Relaxed structures from a DFT study of MoO2 adsorbed on Si-terminated tetragonal MoSi2(112) precovered with 16.9 Si per nm²

They can include metastable forms and reference structures, such as a clean host or a free molecule. Learned potentials proposed many of the starting structures, and made any amorphous part.

A slab (Mo25O2Si81), relaxed in rev-vdW-DF2 with the first 48 atoms held:
108
Lattice="12.8556 0 0 -3.222 9.6417 0 0 0 27.5" pbc="T T F"
Si 3.178 3.18 6
Si 9.606 3.18 6
Si -0.039 6.394 6
Si 6.389 6.394 6
Si 3.172 9.608 6
Si 9.6 9.608 6
Si 5.609 2.397 6.673
Si 12.036 2.397 6.673
Si 2.392 5.611 6.673
Si 8.82 5.611 6.673
Si -0.825 8.825 6.673
Si 5.603 8.825 6.673
Mo 1.581 1.583 7.321
Mo 8.009 1.583 7.321
Mo 4.793 4.797 7.321
Mo 11.22 4.797 7.321
Mo 1.576 8.011 7.321
Mo 8.004 8.011 7.321
Si 3.982 0.769 7.968
Si 10.41 0.769 7.968
Si 0.765 3.983 7.968
Si 7.193 3.983 7.968
Si 3.977 7.197 7.968
Si 10.404 7.197 7.968
Si 3.196 3.199 8.641
Si 9.624 3.199 8.641
Si -0.02 6.413 8.641
Si 6.407 6.413 8.641
Si 3.191 9.627 8.641
Si 9.619 9.627 8.641
Mo 5.597 2.385 9.289
Mo 12.024 2.385 9.289
Mo 2.38 5.599 9.289
Mo 8.808 5.599 9.289
Mo -0.836 8.813 9.289
Mo 5.591 8.813 9.289
Si 1.57 1.571 9.937
Si 7.997 1.571 9.937
Si 4.781 4.785 9.937
Si 11.209 4.785 9.937
Si 1.564 7.999 9.937
Si 7.992 7.999 9.937
Si 4 0.787 10.609
Si 10.428 0.787 10.609
Si 0.784 4.001 10.609
Si 7.212 4.001 10.609
Si 3.995 7.215 10.609
Si 10.423 7.215 10.609
Mo 3.195 3.207 11.301
Mo 9.598 3.189 11.267
Mo -0.024 6.377 11.264
Mo 6.407 6.427 11.34
Mo 3.164 9.62 11.267
Mo 9.634 9.631 11.28
Si 5.579 2.416 11.893
Si 12.025 2.411 11.887
Si -0.781 8.78 11.881
Si 5.577 8.815 11.935
Si 2.355 5.609 11.995
Si 8.858 5.575 11.977
Si 1.629 1.58 12.503
Si 8.013 8.098 12.469
Si 7.999 1.59 12.571
Si 4.804 4.85 12.592
Si 11.169 4.796 12.735
Si 1.576 7.989 12.682
Mo 10.395 0.859 13.145
Mo 4.035 0.793 13.247
Mo 7.133 3.97 13.232
Mo -2.35 7.265 13.188
Mo 0.781 3.873 13.277
Mo 3.98 7.265 13.286
Si 3.172 3.244 13.812
Si 9.464 3.155 13.848
Si 0.109 6.429 13.825
Si 6.882 6.36 13.842
Si 3.174 9.594 13.776
Si 9.49 9.601 13.836
Si -1.076 9.109 14.436
Si 11.63 2.923 14.546
Si 5.981 2.176 14.626
Si 5.474 9.539 14.668
Si 3.584 5.313 14.881
Si 8.736 7.396 15.011
Si 1.185 1.939 15.136
Si 5.379 7.095 15.45
Si 6.239 4.621 15.581
Si -1.672 6.404 15.581
Si 7.829 9.634 15.57
Si 0.358 4.882 15.692
Si 3.537 1.88 15.814
Si 2.964 8.056 15.819
Si 0.932 9.277 15.762
Si 8.391 3.72 15.903
Si 2.135 6.041 16.727
Si -1.016 8.375 16.744
Si 7.015 1.978 16.775
Si -0.336 1.258 16.924
Si 11.687 3.482 16.909
Si 4.704 9.41 16.905
Si 9.854 5.125 17.097
Si 4.96 3.149 17.225
Mo 4.626 5.56 17.258
Si 8.779 7.341 17.399
Si 6.361 7.715 17.599
O 2.826 5.482 18.127
Si -2.654 9.123 18.323
O 5.719 6.556 18.594

A slab (Mo25O2Si81), relaxed in rev-vdW-DF2 with the first 48 atoms held:
108
Lattice="12.8556 0 0 -3.222 9.6417 0 0 0 27.5" pbc="T T F"
Si 3.178 3.18 6
Si 9.606 3.18 6
Si -0.039 6.394 6
Si 6.389 6.394 6
Si 3.172 9.608 6
Si 9.6 9.608 6
Si 5.609 2.397 6.673
Si 12.036 2.397 6.673
Si 2.392 5.611 6.673
Si 8.82 5.611 6.673
Si -0.825 8.825 6.673
Si 5.603 8.825 6.673
Mo 1.581 1.583 7.321
Mo 8.009 1.583 7.321
Mo 4.793 4.797 7.321
Mo 11.22 4.797 7.321
Mo 1.576 8.011 7.321
Mo 8.004 8.011 7.321
Si 3.982 0.769 7.968
Si 10.41 0.769 7.968
Si 0.765 3.983 7.968
Si 7.193 3.983 7.968
Si 3.977 7.197 7.968
Si 10.404 7.197 7.968
Si 3.196 3.199 8.641
Si 9.624 3.199 8.641
Si -0.02 6.413 8.641
Si 6.407 6.413 8.641
Si 3.191 9.627 8.641
Si 9.619 9.627 8.641
Mo 5.597 2.385 9.289
Mo 12.024 2.385 9.289
Mo 2.38 5.599 9.289
Mo 8.808 5.599 9.289
Mo -0.836 8.813 9.289
Mo 5.591 8.813 9.289
Si 1.57 1.571 9.937
Si 7.997 1.571 9.937
Si 4.781 4.785 9.937
Si 11.209 4.785 9.937
Si 1.564 7.999 9.937
Si 7.992 7.999 9.937
Si 4 0.787 10.609
Si 10.428 0.787 10.609
Si 0.784 4.001 10.609
Si 7.212 4.001 10.609
Si 3.995 7.215 10.609
Si 10.423 7.215 10.609
Mo 3.17 3.194 11.27
Mo 9.599 3.184 11.286
Mo -0.013 6.387 11.307
Mo 6.421 6.416 11.309
Mo 3.176 9.63 11.298
Mo 9.623 9.632 11.291
Si 5.579 2.413 11.889
Si 12.015 2.404 11.899
Si 2.368 5.614 11.91
Si -0.83 8.803 11.909
Si 5.6 8.814 11.935
Si 8.835 5.581 11.998
Si 1.592 8.05 12.424
Si 1.611 1.589 12.516
Si 8.023 8.076 12.502
Si 7.993 1.56 12.644
Si 4.782 4.849 12.605
Si 11.154 4.776 12.728
Mo 3.978 0.812 13.207
Mo 10.424 0.828 13.211
Mo 7.1 3.975 13.244
Mo 3.969 7.245 13.187
Mo -2.322 7.251 13.249
Mo 0.807 3.925 13.328
Si 3.232 3.23 13.745
Si 6.695 6.412 13.819
Si 9.42 3.167 13.853
Si 0.049 6.334 13.879
Si 3.216 9.597 13.896
Si 9.559 9.566 13.864
Si -0.919 9.089 14.544
Si 5.813 2.259 14.588
Si 11.581 2.942 14.572
Si 2.903 5.37 14.586
Si 5.428 9.432 14.701
Si 1.821 7.774 14.816
Si 8.734 7.314 15.022
Si 0.992 1.872 15.118
Si 3.299 1.741 15.6
Si 6.001 4.629 15.567
Si 5.167 6.909 15.637
Si 7.822 9.58 15.594
Si -1.592 6.424 15.737
Si 8.147 3.761 15.886
Si 0.377 4.772 15.903
Mo 5.193 0.33 16.075
Si 3.096 7.246 16.74
Si -0.891 8.521 16.832
Si 11.613 3.365 16.942
Si -0.387 1.157 17.007
Si 6.916 2.038 17.011
Si 4.566 3.249 16.983
Si 2.523 5.006 16.963
Si 9.82 5 17.024
Si 6.639 8.142 17.08
Si 4.787 9.635 17.133
O 0.64 8.891 17.316
Si 8.856 7.189 17.435
O 3.378 8.71 17.566
Si -2.658 9.005 18.328

A slab (Mo25O2Si81), relaxed in rev-vdW-DF2 with the first 48 atoms held:
108
Lattice="12.8556 0 0 -3.222 9.6417 0 0 0 27.5" pbc="T T F"
Si 3.178 3.18 6
Si 9.606 3.18 6
Si -0.039 6.394 6
Si 6.389 6.394 6
Si 3.172 9.608 6
Si 9.6 9.608 6
Si 5.609 2.397 6.673
Si 12.036 2.397 6.673
Si 2.392 5.611 6.673
Si 8.82 5.611 6.673
Si -0.825 8.825 6.673
Si 5.603 8.825 6.673
Mo 1.581 1.583 7.321
Mo 8.009 1.583 7.321
Mo 4.793 4.797 7.321
Mo 11.22 4.797 7.321
Mo 1.576 8.011 7.321
Mo 8.004 8.011 7.321
Si 3.982 0.769 7.968
Si 10.41 0.769 7.968
Si 0.765 3.983 7.968
Si 7.193 3.983 7.968
Si 3.977 7.197 7.968
Si 10.404 7.197 7.968
Si 3.196 3.199 8.641
Si 9.624 3.199 8.641
Si -0.02 6.413 8.641
Si 6.407 6.413 8.641
Si 3.191 9.627 8.641
Si 9.619 9.627 8.641
Mo 5.597 2.385 9.289
Mo 12.024 2.385 9.289
Mo 2.38 5.599 9.289
Mo 8.808 5.599 9.289
Mo -0.836 8.813 9.289
Mo 5.591 8.813 9.289
Si 1.57 1.571 9.937
Si 7.997 1.571 9.937
Si 4.781 4.785 9.937
Si 11.209 4.785 9.937
Si 1.564 7.999 9.937
Si 7.992 7.999 9.937
Si 4 0.787 10.609
Si 10.428 0.787 10.609
Si 0.784 4.001 10.609
Si 7.212 4.001 10.609
Si 3.995 7.215 10.609
Si 10.423 7.215 10.609
Mo 12.85 0.002 11.29
Mo 3.179 3.184 11.29
Mo 9.602 3.187 11.284
Mo -0.005 6.38 11.28
Mo 6.396 6.429 11.313
Mo 3.172 9.621 11.292
Si 5.577 2.409 11.893
Si 12.043 2.418 11.903
Si 2.388 5.599 11.911
Si -0.815 8.794 11.919
Si 8.816 5.59 11.983
Si 5.592 8.821 11.962
Si 8.008 1.622 12.55
Si 1.634 7.963 12.491
Si 8.009 8.096 12.49
Si 1.597 1.604 12.591
Si 4.763 4.804 12.678
Si 11.153 4.778 12.685
Mo -2.403 7.239 13.13
Mo 10.43 0.89 13.204
Mo 7.112 3.992 13.23
Mo 3.985 7.218 13.227
Mo 4.097 0.692 13.3
Mo 0.828 3.982 13.329
Si 3.214 3.144 13.845
Si -0.07 6.391 13.802
Si 6.673 6.438 13.804
Si 3.284 9.544 13.802
Si 9.59 9.572 13.831
Si 9.46 3.211 13.879
Si 5.982 2.132 14.617
Si 11.667 2.941 14.558
Si 2.841 5.405 14.565
Si -1.102 9.286 14.583
Si 8.699 0.264 14.771
Si 8.691 7.386 14.938
Si 1.052 8.236 14.943
Si 6.006 4.603 15.502
Si -1.881 6.4 15.512
Si 11.232 0.19 15.573
Si 3.516 1.587 15.673
Si 1.39 2.775 15.686
Si 5.465 6.88 15.77
Si 3.427 7.915 15.846
Si 8.214 3.893 15.874
Si 0.278 5.126 15.895
Si -0.876 8.194 16.722
Si 6.99 2.114 16.835
Si 2.769 4.537 16.815
Si 11.606 3.514 16.906
Si -0.147 1.376 16.988
Si 4.807 3.114 16.975
Si 6.747 8.414 17.045
Si 4.683 9.627 16.969
Si 9.77 5.126 17.093
Mo 1.55 7.251 17.287
Si 8.962 7.435 17.395
O 2.386 5.617 18.015
Si -2.425 9.143 18.322
O 1.597 8.581 18.362

A slab (Mo25O2Si81), relaxed in rev-vdW-DF2 with the first 48 atoms held:
108
Lattice="12.8556 0 0 -3.222 9.6417 0 0 0 27.5" pbc="T T F"
Si 3.178 3.18 6
Si 9.606 3.18 6
Si -0.039 6.394 6
Si 6.389 6.394 6
Si 3.172 9.608 6
Si 9.6 9.608 6
Si 5.609 2.397 6.673
Si 12.036 2.397 6.673
Si 2.392 5.611 6.673
Si 8.82 5.611 6.673
Si -0.825 8.825 6.673
Si 5.603 8.825 6.673
Mo 1.581 1.583 7.321
Mo 8.009 1.583 7.321
Mo 4.793 4.797 7.321
Mo 11.22 4.797 7.321
Mo 1.576 8.011 7.321
Mo 8.004 8.011 7.321
Si 3.982 0.769 7.968
Si 10.41 0.769 7.968
Si 0.765 3.983 7.968
Si 7.193 3.983 7.968
Si 3.977 7.197 7.968
Si 10.404 7.197 7.968
Si 3.196 3.199 8.641
Si 9.624 3.199 8.641
Si -0.02 6.413 8.641
Si 6.407 6.413 8.641
Si 3.191 9.627 8.641
Si 9.619 9.627 8.641
Mo 5.597 2.385 9.289
Mo 12.024 2.385 9.289
Mo 2.38 5.599 9.289
Mo 8.808 5.599 9.289
Mo -0.836 8.813 9.289
Mo 5.591 8.813 9.289
Si 1.57 1.571 9.937
Si 7.997 1.571 9.937
Si 4.781 4.785 9.937
Si 11.209 4.785 9.937
Si 1.564 7.999 9.937
Si 7.992 7.999 9.937
Si 4 0.787 10.609
Si 10.428 0.787 10.609
Si 0.784 4.001 10.609
Si 7.212 4.001 10.609
Si 3.995 7.215 10.609
Si 10.423 7.215 10.609
Mo 3.176 3.183 11.292
Mo 9.601 3.191 11.28
Mo -0.005 6.385 11.298
Mo 6.405 6.43 11.296
Mo 3.175 9.626 11.267
Mo 9.625 9.634 11.306
Si 5.578 2.414 11.893
Si 12.036 2.409 11.909
Si 2.375 5.592 11.919
Si -0.82 8.803 11.931
Si 5.599 8.825 11.921
Si 8.817 5.592 11.988
Si 1.625 7.992 12.411
Si 8.022 8.104 12.513
Si 1.59 1.584 12.622
Si 8.015 1.623 12.582
Si 4.768 4.827 12.61
Si 11.149 4.759 12.731
Mo 10.4 0.86 13.208
Mo 7.091 4.014 13.22
Mo -2.378 7.226 13.172
Mo 3.975 7.248 13.209
Mo 4.091 0.686 13.28
Mo 0.81 3.974 13.331
Si 3.194 3.124 13.833
Si 6.594 6.461 13.792
Si 3.261 9.614 13.751
Si 9.438 3.197 13.886
Si -0.033 6.381 13.854
Si -3.137 9.585 13.91
Si 11.645 2.839 14.549
Si 5.97 2.162 14.619
Si 2.909 5.37 14.559
Si -0.874 9.062 14.71
Si 5.44 9.512 14.687
Si 8.657 7.377 14.936
Si 1.609 8.031 14.852
Si 11.202 0.15 15.548
Si 5.925 4.679 15.472
Si -1.923 6.384 15.538
Si 3.492 1.565 15.657
Si 1.387 2.741 15.664
Si 5.065 6.934 15.671
Si 8.143 3.959 15.842
Si 0.147 5.016 15.909
Si 3.215 8.056 16.732
Si 2.53 4.62 16.845
Si 6.932 2.221 16.852
Si 4.722 3.163 16.946
Si 11.509 3.416 16.891
Si -0.818 8.038 16.886
Si 6.646 8.321 16.944
Si 7.979 0.162 16.962
Si -0.156 1.321 16.968
Si 9.722 5.094 17.104
Si 8.87 7.377 17.404
Mo 1.05 6.417 17.883
O 2.489 7.684 18.172
Si -2.513 9.061 18.329
O 0.285 5.665 19.184
